Relaxed surfaces of SrRuO4 (I41/a)

Miller indices refer to the conventional cell with roughly a = 5.4 Å, c = 12.0 Å. A slab's termination, or an adsorbate's site, needn't be the most stable one. Unless it was free, the lattice is the bulk crystal's, which may come from another functional.

A (112) slab (32 O, 8 Ru and 8 Sr atoms), relaxed in r2SCAN:
48
Lattice="7.1442 0 0 0 7.607 0 0 0 28.5171" pbc="T T F"
O 4.41 5.308 7.643
O 0.471 5.151 8.574
O 2.593 3.144 8.725
O 7.122 2.291 9.198
Ru 4.637 5.747 9.266
Ru 1.068 3.718 9.378
O 5.585 7.28 9.394
Sr 0.914 7.524 9.544
Sr 4.636 2.009 9.604
O 3.062 6.279 9.985
O 5.133 4.356 10.293
O 2.55 1.394 10.988
O 1.153 4.088 11.13
O 5.619 1.443 11.83
O 0.585 7.17 11.963
O 5.162 6.207 12.45
Sr 2.666 5.705 12.528
Sr 6.214 3.839 12.603
Ru 6.18 0.017 12.725
Ru 2.586 1.882 12.696
O 3.647 3.299 12.817
O 0.993 2.243 13.389
O 3.222 0.46 13.551
O 0.557 5.336 14.065
O 6.223 0.369 14.452
O 3.558 5.245 14.966
O 5.787 3.463 15.128
O 3.133 2.407 15.7
Ru 4.194 3.823 15.821
Ru 0.6 5.689 15.792
Sr 0.566 1.866 15.915
Sr 4.114 0 15.99
O 1.618 7.105 16.067
O 6.195 6.143 16.554
O 1.161 4.262 16.687
O 5.627 1.617 17.387
O 4.231 4.311 17.529
O 1.647 1.349 18.224
O 3.719 7.033 18.532
Sr 2.145 3.696 18.913
Sr 5.866 5.788 18.973
Ru 5.713 1.987 19.139
O 1.195 6.032 19.123
O 6.803 3.415 19.319
Ru 2.143 7.565 19.251
O 4.187 2.562 19.792
O 6.31 0.555 19.943
O 2.371 0.397 20.874

A (213) slab (80 O, 20 Ru and 20 Sr atoms), relaxed in r2SCAN with the first 48 atoms held:
120
Lattice="7.1442 0 0 -3.0943 23.7122 0 0 0 25.7325" pbc="T T F"
Ru 4.641 10.189 11.059
Ru -0.478 22.045 11.059
O 2.558 5.746 11.354
O 4.583 17.602 11.354
O 5.254 8.58 11.486
O 0.135 20.436 11.486
Sr 6.189 0.163 11.575
O -1.473 11.518 11.625
Sr 1.069 12.019 11.575
O 0.552 23.374 11.625
O 0.628 3.635 11.832
O 3.058 10.378 11.835
O 2.653 15.491 11.832
O -2.062 22.234 11.835
O 5.159 2.495 12.042
O 0.039 14.351 12.042
Sr 2.617 1.994 12.092
Sr 4.641 13.85 12.092
O 5.576 5.433 12.18
O 0.457 17.289 12.18
O 1.128 8.267 12.313
O 3.153 20.123 12.313
Ru 6.189 3.824 12.608
Ru 1.069 15.68 12.608
Ru 2.617 5.654 13.124
Ru 4.641 17.51 13.124
O 0.533 1.211 13.42
O 2.558 13.067 13.42
O 3.229 4.045 13.552
Sr -0.956 7.484 13.641
O -1.89 15.901 13.552
Sr 1.069 19.341 13.641
O 3.647 6.983 13.691
O -1.473 18.839 13.691
O 1.033 5.843 13.901
O 0.628 10.956 13.897
O 3.058 17.699 13.901
O 2.653 22.812 13.897
O 5.159 9.816 14.107
O 0.039 21.673 14.107
O 3.551 0.898 14.246
Sr 2.617 9.315 14.157
O -1.568 12.754 14.246
Sr -2.503 21.171 14.157
O 6.247 3.732 14.379
O 1.128 15.588 14.379
Ru -0.956 11.145 14.674
Ru 1.069 23.001 14.674
O 4.326 2.691 7.209
O -0.793 14.547 7.21
O 1.113 0.266 7.426
O 3.14 12.121 7.426
O 0.527 2.947 8.088
O 2.552 14.802 8.088
O 3.183 5.208 8.389
O -1.937 17.063 8.389
Sr 3.41 0.526 8.508
Ru 0.252 1.294 8.538
Sr 5.436 12.382 8.508
Ru 2.278 13.15 8.537
Ru 4.19 3.744 8.578
Ru -0.929 15.6 8.578
O 5.75 0.876 9.114
O 0.632 12.731 9.113
O 5.634 4.459 9.33
O 4.607 10.242 9.313
O 0.515 16.315 9.33
O -0.512 22.098 9.313
Sr 1.006 4.827 9.61
Sr 3.031 16.683 9.61
O 3.191 2.822 9.753
O 2.621 8.116 9.783
O 5.217 14.678 9.753
O -2.499 19.972 9.783
O 0.004 7.086 9.889
O 2.029 18.942 9.889
O 1.156 0.994 10.091
Sr 4.62 6.696 10.053
O 0.463 9.98 10.082
O 3.182 12.849 10.091
Sr -0.5 18.552 10.053
O 2.488 21.837 10.082
Ru 1.063 8.404 10.529
Ru 3.087 20.26 10.529
Ru 0.598 1.074 15.203
Ru 2.623 12.93 15.203
O 0.504 8.485 15.642
O 2.529 20.34 15.641
Sr 4.186 2.782 15.679
O 3.223 11.354 15.651
Sr -0.934 14.638 15.679
O -1.896 23.21 15.651
O 1.657 2.392 15.844
O 3.682 14.248 15.844
O 6.185 1.362 15.95
O 1.065 13.218 15.949
O 5.613 6.656 15.98
O 0.495 18.512 15.98
Sr 0.655 4.651 16.123
Sr 2.68 16.507 16.122
O 3.171 5.019 16.402
O -0.922 11.092 16.42
O -1.948 16.875 16.403
O 1.104 22.948 16.42
O 3.054 8.603 16.619
O -2.064 20.458 16.618
Ru 4.615 5.734 17.155
Ru 1.408 8.184 17.195
Sr 5.394 8.952 17.224
Ru -0.504 17.59 17.155
Ru 3.434 20.04 17.195
Sr 0.276 20.808 17.224
O 5.623 4.271 17.344
O 0.503 16.126 17.343
O 1.133 6.532 17.644
O 3.159 18.387 17.644
O 0.546 9.213 18.307
O 2.572 21.068 18.306
O 4.478 6.787 18.523
O -0.64 18.643 18.523

A (001) slab (32 O, 8 Ru and 8 Sr atoms), relaxed in r2SCAN:
48
Lattice="7.607 0 0 0 7.607 0 0 0 26.4117" pbc="T T F"
O 3.857 5.283 7.819
O 4.374 1.735 7.882
O 7.125 1.113 7.956
O 1.06 5.5 7.963
Sr 6.245 5.77 8.711
Sr 1.91 1.814 8.757
Ru 5.76 1.726 8.934
Ru 2.548 5.535 8.943
O 6.386 3.318 9.455
O 2.508 7.189 9.601
O 2.069 4.071 9.957
O 5.747 0.301 10.063
O 4.264 5.273 10.535
O 3.771 2.204 10.553
O 0.638 1.416 10.827
O 7.477 6.003 10.793
Ru 3.733 3.782 11.421
Ru 7.579 7.574 11.631
Sr 0.046 3.698 11.768
Sr 3.827 7.592 11.781
O 5.187 3.453 12.439
O 2.465 4.098 12.602
O 1.404 7.191 12.644
O 6.267 0.388 12.725
O 7.045 5.317 13.687
O 3.24 1.607 13.81
O 4.302 6.121 13.768
O 0.519 2.253 13.973
Sr 5.659 2.007 14.644
Sr 1.879 5.72 14.631
Ru 5.734 5.738 14.78
Ru 1.972 1.923 14.99
O 5.068 4.289 15.585
O 5.835 7.309 15.619
O 1.442 0.433 15.876
O 1.934 3.501 15.859
O 7.565 5.404 16.348
O 3.637 1.634 16.455
O 3.197 6.124 16.811
O 6.926 2.387 16.957
Ru 3.157 0.17 17.468
Ru 7.552 3.98 17.478
Sr 3.795 3.891 17.655
Sr 7.067 7.543 17.701
O 4.645 0.205 18.448
O 1.331 3.97 18.53
O 6.188 4.593 18.455
O 1.848 0.422 18.593

A (101) slab (48 O, 12 Ru and 12 Sr atoms), relaxed in r2SCAN:
72
Lattice="7.1442 0 0 -3.0943 9.9666 0 0 0 32.0623" pbc="T T F"
O 1.208 2.956 7.731
O 3.234 7.94 7.731
O 2.388 0.763 9.194
O 4.413 5.746 9.193
Ru 1.447 2.258 9.258
Ru 3.472 7.241 9.258
O -0.137 2.148 10.155
O 1.888 7.131 10.156
O 2.442 3.385 10.297
O 4.468 8.367 10.298
Sr 4.916 3.685 10.478
Sr -0.203 8.668 10.478
Sr 6.657 0.208 11.771
Sr 1.537 5.191 11.771
O 1.992 0.564 12.016
O 4.016 5.547 12.016
O 4.579 1.709 12.053
O -0.541 6.693 12.053
O -0.606 3.882 12.573
O 1.419 8.866 12.573
Ru 3.06 1.598 12.977
Ru 5.084 6.582 12.977
O 2.439 3.231 13.25
O 4.463 8.215 13.25
O 0.064 1.455 13.938
O 2.088 6.439 13.938
Ru -0.515 3.121 14.169
Ru 1.51 8.105 14.169
O 3.173 0.793 14.553
O 5.198 5.776 14.553
O 5.042 2.925 14.943
O -0.078 7.909 14.944
O 0.527 4.08 15.23
O 2.552 9.063 15.231
Sr 3.078 4.541 15.409
Sr -2.041 9.524 15.41
Sr 4.657 1.025 16.653
Sr -0.462 6.008 16.652
O 0.064 1.486 16.832
O 2.089 6.469 16.832
O 2.694 2.641 17.119
O 4.719 7.623 17.118
O 4.563 4.773 17.509
O -0.556 9.756 17.509
Ru 1.106 2.445 17.894
Ru 3.131 7.427 17.893
O 0.528 4.111 18.125
O 2.553 9.094 18.125
O 5.296 2.335 18.813
O 0.179 7.318 18.812
Ru 4.675 3.968 19.086
Ru -0.443 8.95 19.085
O 1.197 1.684 19.49
O 3.223 6.666 19.489
O 3.72 0.018 20.046
O 3.157 3.857 20.009
O -1.4 5.002 20.046
O -1.962 8.84 20.009
Sr 6.198 0.375 20.291
Sr 1.079 5.358 20.291
Sr 2.82 1.881 21.584
Sr 4.845 6.864 21.584
O 5.294 2.181 21.765
O 0.174 7.165 21.764
O 0.729 3.418 21.907
O 2.754 8.401 21.907
Ru -0.856 3.308 22.804
Ru 1.169 8.291 22.804
O 5.347 4.803 22.869
O 0.228 9.786 22.869
O -0.617 2.61 24.332
O 1.408 7.592 24.331

A (114) slab (48 O, 12 Ru and 12 Sr atoms), relaxed in r2SCAN:
72
Lattice="7.607 0 0 3.8035 9.7181 0 0 0 30.4254" pbc="T T F"
O 7.916 9.396 7.998
O 5.017 9.317 8.177
O 8.233 5.381 8.552
Ru 6.559 8.908 8.969
Sr 6.517 0.169 9.125
O 6.157 7.123 9.211
O 7.24 2.572 9.898
Ru 7.79 6.049 10.053
O 8.365 7.763 10.193
O 4.326 3.595 10.35
Sr 4.061 6.126 10.255
O 2.602 0.236 10.399
O 6.44 5.173 10.933
O 3.658 8.556 10.893
O 5.318 1.185 10.966
Ru 5.86 2.917 10.979
O 9.282 5.228 10.959
Sr 2.029 2.658 11.096
Sr 7.831 9.061 12.287
O 0.615 1.027 12.477
O 3.63 5.888 12.603
Ru 4.051 9.031 12.611
O 6.192 3.148 12.696
O 5.479 7.987 12.767
O 8.128 6.604 12.909
O 3.549 1.697 13.072
Ru 9.557 5.565 13.132
O 1.586 3.837 13.322
O 10.058 8.717 13.303
Sr 5.917 5.565 13.59
Ru 3.767 2.2 14.738
Sr 7.574 2.338 14.678
O 4.346 3.862 14.828
O 7.232 8.809 14.792
O 9.87 6.031 14.865
O 4.352 9.434 14.949
O 5.157 1.296 15.476
O 2.277 1.921 15.633
O 7.246 4.699 15.561
O 5.163 6.868 15.598
Sr 9.542 8.392 15.747
Ru 5.742 8.53 15.687
Sr 3.592 5.165 16.836
O 7.058 2.013 17.122
O 7.923 6.893 17.103
Ru 7.559 5.165 17.294
O 5.96 9.033 17.353
O 8.988 4.126 17.517
O 4.029 2.743 17.659
O 3.317 7.582 17.73
Ru 5.458 1.699 17.815
O 5.879 4.842 17.823
O 8.894 9.703 17.948
Sr 1.678 1.669 18.139
Sr 7.48 8.072 19.329
Ru 3.649 7.813 19.446
O 5.851 2.174 19.533
O 7.834 5.502 19.466
O 3.069 5.557 19.492
O 4.19 9.545 19.46
O 3.103 0.776 20.026
O 5.182 7.135 20.076
O 8.751 2.967 20.232
Sr 5.448 4.604 20.171
Ru 9.326 4.681 20.372
O 9.876 8.158 20.527
O 3.352 3.607 21.214
Sr 6.796 0.843 21.3
Ru 2.95 1.822 21.457
O 8.883 5.349 21.873
O 4.492 1.413 22.248
O 1.593 1.334 22.427

A (114) slab (80 O, 20 Ru and 20 Sr atoms), relaxed in r2SCAN:
120
Lattice="7.607 0 0 3.8035 9.7181 0 0 0 39.8932" pbc="T T F"
O 7.948 9.406 8.055
O 5.06 9.372 8.199
O 8.264 5.439 8.57
Ru 6.579 8.924 9.018
Sr 6.544 0.205 9.1
O 6.142 7.139 9.21
O 7.236 2.59 9.886
Ru 7.77 6.075 10.071
Sr 4.041 6.088 10.234
O 8.299 7.795 10.261
O 2.611 0.251 10.447
O 4.316 3.572 10.37
O 3.66 8.512 10.823
O 6.419 5.178 10.931
O 5.356 1.169 10.985
Ru 5.865 2.91 10.986
O 9.251 5.27 10.998
Sr 2.01 2.68 11.123
O 0.597 0.975 12.449
Sr 7.864 9.132 12.363
Ru 4.078 8.966 12.531
O 3.618 5.895 12.608
O 6.231 3.14 12.692
O 5.531 7.969 12.706
O 8.129 6.638 13.019
O 3.428 1.779 13.068
Ru 9.554 5.588 13.19
O 1.544 3.874 13.343
O 10.132 8.604 13.287
Sr 5.891 5.568 13.524
Sr 7.68 2.205 14.649
Ru 3.884 2.186 14.733
O 4.381 3.872 14.828
O 9.906 5.995 14.942
O 7.242 8.827 14.863
O 4.399 9.363 15.022
O 5.31 1.174 15.063
O 7.22 4.594 15.415
O 2.409 1.895 15.684
O 5.346 6.822 15.685
Sr 9.604 8.411 15.763
Ru 5.791 8.533 15.808
Sr 3.781 5.164 16.924
Ru 7.616 5.176 17.032
O 8.001 6.909 17.128
O 7.179 2.017 17.168
O 6.02 9.095 17.463
O 4.325 2.666 17.579
O 9.044 4.263 17.559
O 3.427 7.608 17.71
O 5.303 0.035 18.013
O 6.168 4.879 18.01
Ru 5.733 1.748 18.156
Sr 1.928 1.821 18.201
Ru 3.802 8.13 19.364
Sr 7.606 8.155 19.36
O 0.384 0.141 19.478
O 3.34 5.069 19.529
O 6.082 2.3 19.806
O 5.243 7.233 19.881
O 8.069 5.688 20.012
O 3.427 0.903 20.087
O 1.518 3.062 20.415
O 9.973 7.852 20.364
Ru 1.903 4.791 20.529
Sr 5.706 4.766 20.533
Sr 7.581 1.382 21.692
Ru 3.776 1.455 21.737
O 4.206 3.168 21.88
O 7.144 8.042 21.883
O 2.278 5.313 22.183
O 5.184 0.538 22.314
O 4.268 8.658 22.335
O 7.292 3.826 22.43
O 2.33 1.186 22.725
O 5.312 6.013 22.765
Ru 5.697 7.745 22.862
Sr 9.531 7.757 22.969
Ru 7.521 4.388 24.085
Sr 3.709 4.51 24.13
O 7.1 1.308 24.209
O 7.966 6.099 24.208
O 6.092 8.327 24.479
O 4.199 2.029 24.83
O 8.914 3.558 24.872
O 6.07 4.094 25.03
O 3.406 6.926 24.951
O 8.931 9.049 25.065
Sr 1.829 0.998 25.244
Ru 5.624 1.017 25.16
Sr 7.421 7.353 26.369
O 3.18 4.317 26.606
O 4.161 9.047 26.55
Ru 3.758 7.333 26.703
O 6.081 1.424 26.825
O 5.184 6.283 26.874
O 3.278 0.063 27.201
O 7.781 4.952 27.187
O 9.695 7.026 27.285
O 1.305 2.228 27.444
Ru 1.627 3.955 27.362
Sr 5.448 3.789 27.531
Sr 7.499 0.523 28.77
Ru 3.644 0.293 28.908
O 4.153 2.034 28.909
O 4.061 7.651 28.896
O 6.894 7.743 28.962
O 2.045 4.409 29.07
O 6.898 2.952 29.447
O 8.996 9.349 29.524
O 5.014 5.126 29.633
Sr 9.271 6.833 29.659
Ru 5.542 6.846 29.822
O 2.272 0.613 30.007
O 7.17 5.783 30.683
Sr 2.965 2.998 30.793
Ru 6.733 3.997 30.875
O 5.048 7.483 31.323
O 8.252 3.549 31.694
O 5.364 3.515 31.839
